Relaxed structures from a DFT study of a neutral Sn atom on Si's site in H-covered 4H-SiC(11-20)

They can include metastable forms, forms that only their symmetry keeps from distorting, and reference structures, such as a clean host or a free molecule. Many lattices were held, and may come from another functional. Learned potentials proposed many of the starting structures, and made any amorphous part.

A slab (64 C, 32 H, 63 Si and 1 Sn atoms), relaxed in r2SCAN+rVV10 with the first 32 atoms held:
160
Lattice="10.6518 0 0 0 10.0684 0 0 0 25" pbc="T T F"
H 2.848 2.021 6
H 8.174 2.021 6
H 1.073 4.538 6
H 6.399 4.538 6
H 4.253 7.055 6
H 9.579 7.055 6
H 0.702 9.572 6
H 6.028 9.572 6
H 0.509 2.25 6.335
H 5.835 2.25 6.335
H 4.06 4.767 6.335
H 9.386 4.767 6.335
H 1.266 7.284 6.335
H 6.592 7.284 6.335
H 3.041 9.801 6.335
H 8.367 9.801 6.335
Si 0 0 7.217
Si 5.326 0 7.217
C 0 1.89 7.217
C 5.326 1.89 7.217
Si 3.551 2.517 7.217
Si 8.877 2.517 7.217
C 3.551 4.407 7.217
C 8.877 4.407 7.217
Si 1.775 5.034 7.217
Si 7.101 5.034 7.217
C 1.775 6.924 7.217
C 7.101 6.924 7.217
Si 3.551 7.551 7.217
Si 8.877 7.551 7.217
C 3.551 9.441 7.217
C 8.877 9.441 7.217
Si 2.654 0.004 8.738
Si 7.98 0.005 8.738
C 2.662 1.895 8.741
C 7.987 1.895 8.741
Si 0.892 2.522 8.737
Si 6.218 2.522 8.739
C 0.891 4.402 8.743
C 6.217 4.403 8.745
Si 4.447 5.039 8.739
Si 9.773 5.039 8.738
C 4.439 6.93 8.743
C 9.765 6.93 8.742
Si 0.883 7.556 8.738
Si 6.209 7.556 8.739
C 0.884 9.437 8.743
C 6.21 9.437 8.744
Si 5.322 0.002 10.277
Si 10.648 0.002 10.275
C 0 1.894 10.271
C 5.326 1.895 10.274
Si 3.552 2.52 10.275
Si 8.878 2.52 10.275
C 3.554 4.407 10.274
C 8.879 4.407 10.273
Si 1.779 5.036 10.275
Si 7.104 5.037 10.28
C 1.775 6.929 10.273
C 7.101 6.929 10.276
Si 3.549 7.554 10.278
Si 8.874 7.554 10.276
C 3.548 9.44 10.272
C 8.873 9.441 10.272
Si 2.663 0.001 11.81
Si 7.987 0.002 11.81
C 2.664 1.895 11.809
C 7.988 1.895 11.809
Si 0.887 2.517 11.808
Si 6.213 2.519 11.813
C 0.887 4.405 11.808
C 6.213 4.406 11.817
Si 4.438 5.036 11.815
Si 9.762 5.035 11.811
C 4.438 6.929 11.816
C 9.763 6.929 11.812
Si 0.888 7.552 11.811
Si 6.213 7.553 11.815
C 0.887 9.439 11.809
C 6.212 9.44 11.812
Si -0.001 0 13.344
Si 5.327 0.002 13.35
C 10.649 1.893 13.344
Si 3.552 2.521 13.346
Si 8.874 2.518 13.346
C 8.868 4.405 13.347
Si 1.775 5.035 13.344
C 1.776 6.928 13.349
Si 8.875 7.552 13.348
C 3.553 9.437 13.347
C 8.875 9.44 13.347
C 5.327 1.897 13.353
C 3.553 4.409 13.353
Si 7.095 5.037 13.358
C 7.098 6.93 13.356
Si 3.552 7.55 13.356
Si 2.661 0.006 14.875
Si 7.99 0.002 14.884
C 2.661 1.889 14.871
C 7.99 1.896 14.885
Si 0.89 2.518 14.874
Si 6.216 2.523 14.892
C 0.874 4.405 14.867
C 6.211 4.409 14.907
Si 4.433 5.036 14.907
Si 9.76 5.036 14.876
C 4.436 6.931 14.906
C 9.762 6.928 14.883
Si 0.886 7.551 14.883
Si 6.21 7.552 14.895
C 0.89 9.437 14.877
C 6.214 9.441 14.887
Si 0.001 0 16.41
Si 5.327 0.014 16.42
C 0.006 1.889 16.412
C 5.33 1.902 16.433
Si 3.547 2.513 16.406
Si 8.894 2.522 16.412
C 3.493 4.37 16.385
C 8.886 4.405 16.418
Si 1.761 5.032 16.397
Si 7.116 5.033 16.444
C 1.778 6.925 16.422
C 7.097 6.926 16.439
Si 3.54 7.586 16.428
Si 8.871 7.553 16.418
C 8.887 9.432 16.414
C 3.549 9.461 16.415
Si 2.655 0.024 17.939
Si 8.02 0.008 17.943
C 2.64 1.889 17.92
C 8.019 1.865 17.926
Si 0.891 2.525 17.935
C 0.857 4.387 17.91
Si 9.772 5.049 17.942
C 9.782 6.92 17.926
Si 0.881 7.558 17.94
C 0.916 9.42 17.917
C 6.27 9.454 17.918
Si 6.27 2.489 17.954
C 6.346 4.333 17.997
C 4.434 7.12 17.996
Si 6.222 7.603 17.956
Sn 4.355 5.026 18.255
H 3.151 2.243 18.825
H 8.521 2.253 18.821
H 1.363 4.737 18.822
H 9.272 7.289 18.826
H 3.962 7.617 18.85
H 0.398 9.77 18.822
H 5.759 9.797 18.829
H 6.943 4.631 18.867
H 5.568 2.012 19.186
H 0.205 2.055 19.175
H 9.106 4.583 19.191
H 1.57 7.083 19.18
H 6.904 7.112 19.193
H 8.696 9.588 19.18
H 3.342 9.653 19.187
H 3.6 4.473 19.689

A slab (64 C, 32 H, 63 Si and 1 Sn atoms), relaxed in r2SCAN+rVV10 with the first 32 atoms held:
160
Lattice="10.6518 0 0 0 10.0684 0 0 0 25" pbc="T T F"
H 2.848 2.021 6
H 8.174 2.021 6
H 1.073 4.538 6
H 6.399 4.538 6
H 4.253 7.055 6
H 9.579 7.055 6
H 0.702 9.572 6
H 6.028 9.572 6
H 0.509 2.25 6.335
H 5.835 2.25 6.335
H 4.06 4.767 6.335
H 9.386 4.767 6.335
H 1.266 7.284 6.335
H 6.592 7.284 6.335
H 3.041 9.801 6.335
H 8.367 9.801 6.335
Si 0 0 7.217
Si 5.326 0 7.217
C 0 1.89 7.217
C 5.326 1.89 7.217
Si 3.551 2.517 7.217
Si 8.877 2.517 7.217
C 3.551 4.407 7.217
C 8.877 4.407 7.217
Si 1.775 5.034 7.217
Si 7.101 5.034 7.217
C 1.775 6.924 7.217
C 7.101 6.924 7.217
Si 3.551 7.551 7.217
Si 8.877 7.551 7.217
C 3.551 9.441 7.217
C 8.877 9.441 7.217
Si 2.654 0.005 8.737
Si 7.98 0.005 8.738
C 2.661 1.896 8.741
C 7.988 1.896 8.743
Si 0.892 2.522 8.738
Si 6.218 2.522 8.739
C 0.891 4.402 8.744
C 6.218 4.403 8.745
Si 4.448 5.039 8.739
Si 9.773 5.038 8.739
C 4.44 6.929 8.741
C 9.765 6.929 8.741
Si 0.883 7.556 8.738
Si 6.209 7.556 8.738
C 0.884 9.437 8.743
C 6.21 9.437 8.743
Si 5.322 0.002 10.275
Si 10.648 0.002 10.275
C 0 1.894 10.273
C 5.326 1.895 10.275
Si 3.552 2.52 10.276
Si 8.878 2.519 10.28
C 3.554 4.407 10.275
C 8.879 4.406 10.276
Si 1.779 5.036 10.277
Si 7.105 5.036 10.28
C 1.775 6.929 10.272
C 7.102 6.929 10.272
Si 3.549 7.554 10.275
Si 8.875 7.553 10.276
C 3.548 9.441 10.271
C 8.873 9.44 10.273
Si 2.662 0.003 11.808
Si 7.987 0.001 11.811
C 2.663 1.897 11.81
C 7.988 1.894 11.817
Si 0.886 2.517 11.811
Si 6.214 2.519 11.814
C 0.888 4.405 11.812
C 6.214 4.406 11.817
Si 4.439 5.037 11.814
Si 9.764 5.034 11.816
C 4.439 6.93 11.809
C 9.764 6.928 11.81
Si 0.888 7.552 11.809
Si 6.214 7.552 11.809
C 0.887 9.44 11.809
C 6.213 9.44 11.808
Si 5.328 0.006 13.344
Si 10.65 0 13.345
C 10.646 1.894 13.347
Si 3.554 2.521 13.346
Si 1.775 5.036 13.348
C 1.778 6.929 13.346
C 7.101 6.926 13.347
Si 8.876 7.549 13.346
Si 3.552 7.555 13.344
C 3.552 9.443 13.344
C 8.876 9.438 13.349
C 5.331 1.899 13.354
Si 8.872 2.514 13.36
C 3.552 4.409 13.353
C 8.874 4.401 13.356
Si 7.099 5.033 13.358
Si 2.661 0.011 14.875
C 2.657 1.904 14.874
C 7.989 1.891 14.912
Si 0.89 2.52 14.876
Si 6.213 2.519 14.907
C 0.887 4.406 14.885
C 6.213 4.408 14.906
Si 4.439 5.042 14.892
Si 9.761 5.028 14.892
C 4.439 6.935 14.882
C 9.766 6.919 14.878
Si 0.886 7.55 14.879
Si 6.215 7.556 14.878
C 0.891 9.438 14.875
C 6.215 9.438 14.875
Si 7.989 10.066 14.889
Si 0.006 0 16.41
Si 5.312 0.003 16.397
C 0.018 1.89 16.414
C 5.279 1.868 16.392
Si 3.546 2.53 16.408
Si 8.903 2.507 16.443
C 3.554 4.419 16.436
C 8.868 4.395 16.441
Si 1.779 5.04 16.418
Si 7.104 5.058 16.437
C 1.774 6.928 16.417
C 7.109 6.942 16.415
Si 8.881 7.549 16.408
Si 3.534 7.576 16.403
C 3.543 9.446 16.411
C 8.896 9.419 16.409
Si 2.66 0.02 17.937
C 2.649 1.892 17.92
Si 0.903 2.525 17.938
C 0.862 4.387 17.921
C 9.784 6.916 17.922
C 4.431 6.986 17.924
Si 0.882 7.558 17.94
Si 6.201 7.583 17.928
C 0.918 9.421 17.918
C 6.255 9.443 17.896
C 8.176 1.799 18.015
C 6.182 4.586 17.992
Si 9.77 5.046 17.954
Si 4.413 5.125 17.96
Si 8.038 10.018 17.954
Sn 6.192 2.495 18.25
H 3.148 2.263 18.825
H 1.378 4.732 18.829
H 9.271 7.289 18.818
H 3.924 7.388 18.81
H 0.401 9.773 18.823
H 5.744 9.764 18.816
H 8.773 2.118 18.873
H 6.679 5.027 18.864
H 0.241 2.053 19.188
H 3.719 4.644 19.192
H 9.087 4.584 19.198
H 1.572 7.086 19.178
H 6.882 7.15 19.182
H 8.662 9.446 19.182
H 3.357 9.633 19.176
H 5.391 1.97 19.675

A slab (64 C, 32 H, 63 Si and 1 Sn atoms), relaxed in r2SCAN+rVV10 with the first 32 atoms held:
160
Lattice="10.6518 0 0 0 10.0684 0 0 0 25" pbc="T T F"
H 2.848 2.021 6
H 8.174 2.021 6
H 1.073 4.538 6
H 6.399 4.538 6
H 4.253 7.055 6
H 9.579 7.055 6
H 0.702 9.572 6
H 6.028 9.572 6
H 0.509 2.25 6.335
H 5.835 2.25 6.335
H 4.06 4.767 6.335
H 9.386 4.767 6.335
H 1.266 7.284 6.335
H 6.592 7.284 6.335
H 3.041 9.801 6.335
H 8.367 9.801 6.335
Si 0 0 7.217
Si 5.326 0 7.217
C 0 1.89 7.217
C 5.326 1.89 7.217
Si 3.551 2.517 7.217
Si 8.877 2.517 7.217
C 3.551 4.407 7.217
C 8.877 4.407 7.217
Si 1.775 5.034 7.217
Si 7.101 5.034 7.217
C 1.775 6.924 7.217
C 7.101 6.924 7.217
Si 3.551 7.551 7.217
Si 8.877 7.551 7.217
C 3.551 9.441 7.217
C 8.877 9.441 7.217
Si 2.654 0.004 8.739
Si 7.98 0.004 8.738
C 2.662 1.895 8.743
C 7.987 1.895 8.741
Si 0.892 2.521 8.737
Si 6.218 2.521 8.739
C 0.891 4.402 8.739
C 6.217 4.402 8.743
Si 4.448 5.038 8.739
Si 9.773 5.039 8.737
C 4.439 6.93 8.743
C 9.766 6.93 8.742
Si 0.884 7.556 8.739
Si 6.209 7.556 8.739
C 0.884 9.436 8.743
C 6.21 9.437 8.744
Si 5.322 0.002 10.278
Si 10.65 0 10.276
C 0.001 1.893 10.271
C 5.326 1.894 10.275
Si 3.553 2.519 10.279
Si 8.879 2.519 10.276
C 3.553 4.406 10.275
C 8.878 4.406 10.271
Si 1.779 5.035 10.269
Si 7.103 5.036 10.276
C 1.776 6.928 10.274
C 7.101 6.929 10.274
Si 3.549 7.554 10.279
Si 8.875 7.553 10.277
C 3.548 9.441 10.276
C 8.874 9.44 10.274
Si 2.664 0.001 11.816
Si 7.987 0.001 11.812
C 2.665 1.896 11.817
C 7.987 1.894 11.81
Si 0.889 2.517 11.808
Si 6.213 2.518 11.813
C 0.891 4.405 11.796
C 6.208 4.405 11.808
Si 4.436 5.036 11.816
Si 9.766 5.034 11.807
C 4.438 6.93 11.816
C 9.766 6.928 11.812
Si 0.89 7.549 11.814
Si 6.214 7.553 11.813
C 0.89 9.435 11.809
C 6.212 9.44 11.813
Si 10.649 0.002 13.338
C 10.646 1.881 13.336
Si 8.877 2.518 13.344
C 8.863 4.405 13.335
Si 1.769 5.031 13.336
Si 7.102 5.034 13.337
C 7.102 6.928 13.35
Si 8.879 7.551 13.349
C 8.877 9.436 13.349
Si 5.33 0.001 13.353
C 5.331 1.895 13.356
Si 3.554 2.521 13.357
C 3.552 4.408 13.363
C 1.776 6.928 13.361
Si 3.553 7.55 13.357
C 3.554 9.44 13.357
C 0.814 4.348 14.78
Si 2.671 0.011 14.892
Si 7.997 0.002 14.887
C 2.672 1.903 14.899
C 8.002 1.896 14.889
Si 0.88 2.495 14.873
Si 6.229 2.518 14.89
C 6.241 4.405 14.878
Si 4.472 5.033 14.893
Si 9.745 5.032 14.869
C 4.439 6.93 14.9
C 9.771 6.929 14.888
Si 0.884 7.588 14.886
Si 6.218 7.551 14.889
C 6.223 9.437 14.886
C 0.887 9.465 14.877
Si 5.349 0.004 16.427
Si 10.65 0.013 16.42
C 0.004 1.9 16.437
C 5.36 1.877 16.436
Si 3.594 2.496 16.439
Si 8.891 2.528 16.426
C 8.892 4.411 16.438
Si 7.124 5.037 16.419
C 7.113 6.926 16.426
Si 3.566 7.596 16.436
Si 8.88 7.557 16.422
C 8.886 9.438 16.425
C 3.575 9.467 16.436
C 3.729 4.344 16.457
C 1.775 7.111 16.452
Sn 1.745 5.013 16.562
C 2.644 1.901 17.948
C 7.995 1.884 17.939
C 6.252 4.387 17.95
C 4.473 6.92 17.935
C 9.782 6.932 17.944
C 6.26 9.417 17.931
C 0.905 9.468 17.948
Si 2.668 0.027 17.96
Si 8.003 0.012 17.953
Si 0.848 2.438 18.03
Si 6.247 2.524 17.956
Si 4.525 5.044 17.978
Si 9.666 5.056 18.037
Si 0.866 7.626 17.979
Si 6.226 7.558 17.951
C 0.675 4.267 18.249
H 3.156 2.269 18.848
H 8.507 2.251 18.838
H 6.806 4.714 18.838
H 3.973 7.281 18.843
H 9.264 7.331 18.828
H 5.742 9.767 18.837
H 0.398 9.855 18.839
H 0.199 1.801 19.211
H 5.549 2.057 19.192
H 1.179 4.606 19.161
H 3.799 4.589 19.203
H 8.815 4.714 19.21
H 1.569 7.118 19.198
H 6.911 7.08 19.188
H 3.351 9.619 19.197
H 8.692 9.614 19.191

A slab (64 C, 32 H, 63 Si and 1 Sn atoms), relaxed in r2SCAN+rVV10 with the first 32 atoms held:
160
Lattice="10.6518 0 0 0 10.0684 0 0 0 25" pbc="T T F"
H 2.848 2.021 6
H 8.174 2.021 6
H 1.073 4.538 6
H 6.399 4.538 6
H 4.253 7.055 6
H 9.579 7.055 6
H 0.702 9.572 6
H 6.028 9.572 6
H 0.509 2.25 6.335
H 5.835 2.25 6.335
H 4.06 4.767 6.335
H 9.386 4.767 6.335
H 1.266 7.284 6.335
H 6.592 7.284 6.335
H 3.041 9.801 6.335
H 8.367 9.801 6.335
Si 0 0 7.217
Si 5.326 0 7.217
C 0 1.89 7.217
C 5.326 1.89 7.217
Si 3.551 2.517 7.217
Si 8.877 2.517 7.217
C 3.551 4.407 7.217
C 8.877 4.407 7.217
Si 1.775 5.034 7.217
Si 7.101 5.034 7.217
C 1.775 6.924 7.217
C 7.101 6.924 7.217
Si 3.551 7.551 7.217
Si 8.877 7.551 7.217
C 3.551 9.441 7.217
C 8.877 9.441 7.217
Si 2.654 0.004 8.738
Si 7.98 0.004 8.738
C 2.661 1.895 8.737
C 7.987 1.895 8.741
Si 0.891 2.522 8.737
Si 6.218 2.521 8.739
C 0.892 4.403 8.744
C 6.218 4.402 8.744
Si 4.448 5.039 8.739
Si 9.773 5.039 8.739
C 4.44 6.929 8.742
C 9.765 6.929 8.742
Si 0.883 7.556 8.739
Si 6.209 7.556 8.739
C 0.884 9.437 8.744
C 6.21 9.437 8.744
Si 5.321 0.001 10.278
Si 10.648 0.002 10.277
C 5.325 1.894 10.274
C 10.651 1.894 10.272
Si 3.552 2.519 10.268
Si 8.877 2.519 10.275
C 3.554 4.406 10.275
C 8.88 4.406 10.275
Si 1.779 5.036 10.278
Si 7.104 5.035 10.279
C 1.775 6.929 10.275
C 7.101 6.928 10.274
Si 3.549 7.553 10.277
Si 8.875 7.554 10.277
C 3.547 9.439 10.273
C 8.873 9.44 10.274
Si 2.663 0.004 11.81
Si 7.985 0 11.812
C 2.666 1.897 11.795
C 7.982 1.894 11.808
Si 0.889 2.517 11.808
Si 6.21 2.516 11.814
C 0.89 4.405 11.814
C 6.213 4.403 11.814
Si 4.438 5.034 11.816
Si 9.766 5.036 11.813
C 4.438 6.926 11.812
C 9.765 6.929 11.811
Si 0.889 7.552 11.814
Si 6.213 7.551 11.812
C 0.887 9.44 11.812
C 6.211 9.439 11.814
Si 10.648 0.002 13.346
C 10.637 1.896 13.336
Si 3.547 2.515 13.334
Si 8.878 2.518 13.337
C 8.876 4.405 13.35
C 7.101 6.925 13.349
Si 8.876 7.549 13.347
Si 3.552 7.556 13.346
C 3.551 9.433 13.348
C 8.875 9.436 13.348
C 5.327 1.893 13.363
C 3.552 4.407 13.362
Si 1.775 5.036 13.354
Si 7.1 5.033 13.351
C 1.775 6.929 13.355
Si 5.326 10.066 13.356
C 2.589 1.843 14.778
Si 7.995 0.002 14.886
C 8.018 1.895 14.877
Si 0.867 2.513 14.873
Si 6.249 2.513 14.889
C 0.891 4.406 14.895
C 6.211 4.405 14.893
Si 9.764 5.034 14.887
Si 4.444 5.074 14.889
C 9.759 6.925 14.886
C 4.441 6.96 14.886
Si 0.877 7.555 14.887
Si 6.218 7.555 14.884
C 0.877 9.431 14.884
C 6.222 9.432 14.886
Si 2.647 10.052 14.876
C 0.016 1.885 16.439
Si 8.897 2.517 16.422
C 8.878 4.398 16.425
Si 7.11 5.038 16.423
Si 1.763 5.078 16.433
C 7.104 6.926 16.424
C 1.761 6.955 16.434
Si 3.547 7.577 16.437
Si 8.868 7.555 16.418
C 8.879 9.438 16.426
Si 5.364 10.046 16.441
Si 10.649 10.062 16.423
C 5.514 1.832 16.458
Sn 3.537 2.512 16.546
C 3.551 4.6 16.452
C 3.548 9.475 16.454
C 0.859 4.383 17.934
C 6.195 4.399 17.934
C 9.76 6.907 17.93
C 0.876 9.391 17.937
C 6.275 9.412 17.948
Si 8.012 0.017 17.963
C 8.035 1.891 17.966
Si 0.812 2.514 18.026
Si 6.299 2.531 17.986
Si 9.758 5.041 17.952
Si 4.461 5.119 17.982
C 4.476 6.977 17.961
Si 0.852 7.545 17.955
Si 6.238 7.562 17.96
Si 2.621 10.011 18.033
C 2.504 1.785 18.242
H 8.591 2.239 18.843
H 1.361 4.741 18.845
H 6.717 4.758 18.834
H 9.25 7.278 18.829
H 0.356 9.756 18.835
H 5.747 9.76 18.849
H 3.989 7.37 18.862
H 3.007 2.156 19.14
H 5.573 2.063 19.207
H 10.633 2.131 19.205
H 3.765 4.616 19.203
H 9.073 4.573 19.191
H 1.546 7.068 19.189
H 6.925 7.06 19.188
H 3.32 9.443 19.22
H 8.704 9.606 19.193

A slab (64 C, 32 H, 63 Si and 1 Sn atoms), relaxed in r2SCAN+rVV10 with the first 32 atoms held:
160
Lattice="10.6518 0 0 0 10.0684 0 0 0 25" pbc="T T F"
H 2.848 2.021 6
H 8.174 2.021 6
H 1.073 4.538 6
H 6.399 4.538 6
H 4.253 7.055 6
H 9.579 7.055 6
H 0.702 9.572 6
H 6.028 9.572 6
H 0.509 2.25 6.335
H 5.835 2.25 6.335
H 4.06 4.767 6.335
H 9.386 4.767 6.335
H 1.266 7.284 6.335
H 6.592 7.284 6.335
H 3.041 9.801 6.335
H 8.367 9.801 6.335
Si 0 0 7.217
Si 5.326 0 7.217
C 0 1.89 7.217
C 5.326 1.89 7.217
Si 3.551 2.517 7.217
Si 8.877 2.517 7.217
C 3.551 4.407 7.217
C 8.877 4.407 7.217
Si 1.775 5.034 7.217
Si 7.101 5.034 7.217
C 1.775 6.924 7.217
C 7.101 6.924 7.217
Si 3.551 7.551 7.217
Si 8.877 7.551 7.217
C 3.551 9.441 7.217
C 8.877 9.441 7.217
Si 2.655 0.003 8.739
Si 7.98 0.005 8.74
C 2.662 1.893 8.74
C 7.988 1.895 8.743
Si 0.892 2.52 8.739
Si 6.218 2.522 8.741
C 0.889 4.402 8.741
C 6.218 4.403 8.743
Si 4.449 5.039 8.727
Si 9.771 5.039 8.738
C 4.441 6.929 8.742
C 9.765 6.93 8.743
Si 0.883 7.555 8.74
Si 6.21 7.557 8.74
C 0.884 9.436 8.745
C 6.21 9.438 8.746
C 3.556 4.406 10.247
Si 5.325 0.002 10.282
Si 10.648 0 10.279
C 5.329 1.896 10.28
C 10.65 1.893 10.275
Si 3.554 2.519 10.273
Si 8.878 2.52 10.279
C 8.874 4.407 10.272
Si 1.78 5.035 10.271
Si 7.103 5.038 10.278
C 1.777 6.928 10.276
C 7.101 6.93 10.278
Si 3.551 7.552 10.278
Si 8.875 7.555 10.28
C 3.551 9.437 10.273
C 8.873 9.441 10.278
Si 2.658 0.003 11.804
Si 7.994 0.002 11.821
C 2.656 1.88 11.798
C 7.996 1.897 11.821
Si 0.888 2.516 11.811
Si 6.219 2.522 11.82
C 0.874 4.404 11.797
C 6.218 4.41 11.822
Si 4.432 5.031 11.781
Si 9.768 5.035 11.803
C 4.437 6.93 11.821
C 9.766 6.928 11.815
Si 0.889 7.55 11.816
Si 6.216 7.551 11.82
C 0.887 9.435 11.814
C 6.216 9.441 11.82
C 3.465 4.34 13.21
Si 3.54 2.489 13.336
C 8.916 4.406 13.349
Si 1.749 5.029 13.332
Si 7.149 5.03 13.35
Si 3.545 7.597 13.346
C 3.546 9.472 13.348
Si 5.333 0.012 13.357
C 0.018 1.893 13.361
C 5.333 1.903 13.362
Si 8.896 2.518 13.357
C 1.781 6.928 13.359
C 7.106 6.93 13.363
Si 8.886 7.551 13.357
C 8.888 9.437 13.357
Si 0.012 10.067 13.358
Si 2.667 0.014 14.907
Si 8.015 0.005 14.898
C 2.676 1.908 14.915
C 8.028 1.881 14.9
Si 0.9 2.52 14.907
Si 6.257 2.489 14.902
C 6.403 4.341 14.901
C 0.91 4.408 14.913
Sn 4.431 5.032 14.935
Si 9.785 5.037 14.906
C 9.772 6.93 14.899
C 4.44 7.127 14.904
Si 0.896 7.548 14.902
Si 6.235 7.599 14.899
C 0.898 9.438 14.9
C 6.236 9.474 14.899
Si 5.328 0.015 16.441
C 0.013 1.888 16.446
C 5.33 1.903 16.447
Si 8.902 2.524 16.438
Si 7.158 5.034 16.447
C 1.784 6.921 16.449
C 7.111 6.928 16.432
Si 8.881 7.557 16.435
C 8.889 9.436 16.44
Si 0.006 10.067 16.437
Si 3.54 2.491 16.498
C 8.916 4.406 16.46
Si 1.747 5.027 16.502
Si 3.543 7.603 16.458
C 3.546 9.472 16.466
C 3.459 4.338 16.674
C 7.982 1.891 17.941
C 6.205 4.4 17.942
C 0.909 9.411 17.945
C 6.25 9.425 17.935
Si 2.649 0.003 18.001
Si 7.994 0.018 17.959
C 2.627 1.858 18.002
Si 0.879 2.51 17.99
Si 6.233 2.536 17.964
C 0.825 4.375 18
Si 9.754 5.051 18.003
C 4.463 6.932 17.952
C 9.78 6.922 17.951
Si 0.88 7.553 17.968
Si 6.219 7.562 17.957
Si 4.454 5.058 18.073
H 8.492 2.256 18.842
H 6.741 4.736 18.843
H 3.966 7.329 18.849
H 9.273 7.313 18.844
H 0.381 9.757 18.847
H 5.737 9.77 18.845
H 3.139 2.251 18.89
H 1.369 4.715 18.894
H 0.169 2.018 19.208
H 5.544 2.065 19.203
H 9.018 4.61 19.223
H 1.57 7.082 19.207
H 6.911 7.094 19.195
H 3.338 9.572 19.226
H 8.678 9.623 19.202
H 3.887 4.661 19.396

A slab (64 C, 32 H, 63 Si and 1 Sn atoms), relaxed in r2SCAN+rVV10 with the first 32 atoms held:
160
Lattice="10.6518 0 0 0 10.0684 0 0 0 25" pbc="T T F"
H 2.848 2.021 6
H 8.174 2.021 6
H 1.073 4.538 6
H 6.399 4.538 6
H 4.253 7.055 6
H 9.579 7.055 6
H 0.702 9.572 6
H 6.028 9.572 6
H 0.509 2.25 6.335
H 5.835 2.25 6.335
H 4.06 4.767 6.335
H 9.386 4.767 6.335
H 1.266 7.284 6.335
H 6.592 7.284 6.335
H 3.041 9.801 6.335
H 8.367 9.801 6.335
Si 0 0 7.217
Si 5.326 0 7.217
C 0 1.89 7.217
C 5.326 1.89 7.217
Si 3.551 2.517 7.217
Si 8.877 2.517 7.217
C 3.551 4.407 7.217
C 8.877 4.407 7.217
Si 1.775 5.034 7.217
Si 7.101 5.034 7.217
C 1.775 6.924 7.217
C 7.101 6.924 7.217
Si 3.551 7.551 7.217
Si 8.877 7.551 7.217
C 3.551 9.441 7.217
C 8.877 9.441 7.217
Si 2.653 0.004 8.74
Si 7.98 0.004 8.739
C 2.659 1.895 8.74
C 7.987 1.895 8.741
Si 0.89 2.521 8.739
Si 6.219 2.523 8.727
C 0.892 4.403 8.745
C 6.218 4.403 8.744
Si 4.447 5.039 8.74
Si 9.773 5.038 8.74
C 4.439 6.93 8.744
C 9.765 6.929 8.743
Si 0.883 7.556 8.74
Si 6.209 7.555 8.739
C 0.883 9.437 8.745
C 6.21 9.434 8.743
C 5.328 1.896 10.246
Si 5.324 0.004 10.273
Si 10.646 0 10.279
C 10.645 1.893 10.272
Si 3.553 2.519 10.272
Si 8.876 2.518 10.278
C 3.555 4.406 10.278
C 8.879 4.405 10.278
Si 1.779 5.037 10.28
Si 7.104 5.035 10.279
C 1.776 6.929 10.277
C 7.101 6.926 10.274
Si 3.549 7.554 10.281
Si 8.874 7.552 10.279
C 3.548 9.442 10.277
C 8.872 9.439 10.277
Si 2.657 0.003 11.813
C 2.645 1.896 11.797
C 7.991 1.894 11.822
Si 0.889 2.518 11.802
Si 6.208 2.514 11.78
C 0.888 4.405 11.815
C 6.215 4.407 11.822
Si 4.438 5.037 11.82
Si 9.765 5.034 11.817
C 4.437 6.931 11.82
C 9.764 6.925 11.814
Si 0.887 7.549 11.816
Si 6.215 7.556 11.809
C 0.886 9.436 11.814
C 6.215 9.432 11.807
Si 7.99 10.066 11.82
C 5.238 1.833 13.209
C 0.036 1.895 13.348
Si 3.52 2.513 13.334
Si 8.92 2.513 13.347
Si 7.108 5.079 13.347
C 7.107 6.963 13.35
Si 5.308 10.043 13.333
Si 0.011 0.002 13.355
C 3.551 4.407 13.363
C 8.876 4.407 13.361
Si 1.771 5.033 13.357
C 1.768 6.925 13.359
Si 3.538 7.555 13.356
Si 8.886 7.555 13.352
C 3.535 9.432 13.356
C 8.89 9.432 13.352
C 8.178 1.833 14.903
C 2.683 1.894 14.912
Si 0.903 2.515 14.906
Sn 6.205 2.516 14.934
C 0.89 4.403 14.9
C 6.212 4.606 14.902
Si 9.767 5.037 14.9
Si 4.419 5.082 14.902
C 9.762 6.93 14.899
C 4.419 6.964 14.901
Si 0.885 7.551 14.9
Si 6.211 7.57 14.905
C 0.89 9.441 14.9
C 6.211 9.474 14.911
Si 8.028 10.045 14.903
Si 2.667 10.067 14.905
Si 0.007 0.003 16.443
C 3.552 4.404 16.445
C 8.877 4.406 16.439
Si 1.777 5.034 16.439
C 1.772 6.921 16.441
Si 3.534 7.562 16.443
Si 8.883 7.562 16.444
C 0.035 1.893 16.464
Si 3.52 2.517 16.494
Si 8.929 2.518 16.453
Si 7.117 5.085 16.451
C 7.113 6.96 16.457
C 3.536 9.433 16.457
C 8.893 9.431 16.452
Si 5.305 10.043 16.495
C 5.232 1.829 16.673
C 7.985 1.885 17.95
C 0.86 4.392 17.947
C 6.196 4.4 17.943
C 4.457 6.924 17.947
C 0.911 9.413 17.949
Si 2.647 0.014 17.984
Si 7.996 0.009 17.971
C 2.61 1.887 17.999
Si 0.881 2.531 18.001
Si 4.445 5.053 17.968
Si 9.768 5.05 17.967
C 9.783 6.918 17.951
Si 0.883 7.552 17.966
Si 6.215 7.553 17.986
C 6.254 9.404 17.977
Si 6.236 2.537 18.068
H 8.517 2.238 18.844
H 6.705 4.774 18.845
H 3.946 7.292 18.847
H 9.271 7.293 18.847
H 3.157 2.246 18.881
H 1.373 4.754 18.851
H 0.385 9.76 18.851
H 5.746 9.771 18.881
H 0.148 2.08 19.222
H 3.761 4.582 19.207
H 9.077 4.581 19.203
H 1.577 7.08 19.201
H 6.893 7.051 19.218
H 3.347 9.612 19.214
H 8.692 9.621 19.209
H 5.661 2.145 19.391
